Relaxed crystal structures

Ba2ZnGe3 (P6/mmm), relaxed in r2SCAN:
{"group": "P6/mmm", "cell": {"a": 8.655, "c": 5.074}, "sites": [["Ba", "1a", 0, 0, 0], ["Ba", "3f", 0.5, 0, 0], ["Zn", "2d", "1/3", "2/3", 0.5], ["Ge", "6m", 0.1688, 0.3376, 0.5]]}

KBaZn2Ge2 (P-3m1), relaxed in r2SCAN:
{"group": "P-3m1", "cell": {"a": 4.314, "c": 10.278}, "sites": [["Ba", "1a", 0, 0, 0], ["K", "1b", 0, 0, 0.5], ["Zn", "2d", "1/3", "2/3", 0.2495], ["Ge", "2d", "2/3", "1/3", 0.2395]]}

NaSrZn2Ge2 (P-3m1), relaxed in r2SCAN:
{"group": "P-3m1", "cell": {"a": 4.266, "c": 8.728}, "sites": [["Sr", "1a", 0, 0, 0], ["Na", "1b", 0, 0, 0.5], ["Zn", "2d", "1/3", "2/3", 0.2734], ["Ge", "2d", "2/3", "1/3", 0.2558]]}

Ba2Zn2GaGe (Pmmn), relaxed in r2SCAN:
{"group": "Pmmn", "origin": 2, "cell": {"a": 4.371, "b": 10.039, "c": 7.738}, "sites": [["Ba", "4e", 0.25, -0.0019, 0.2544], ["Ge", "2a", 0.25, 0.25, 0.5834], ["Zn", "2a", 0.25, 0.25, 0.9137], ["Ga", "2b", 0.25, 0.75, 0.9126], ["Zn", "2b", 0.25, 0.75, 0.5819]]}
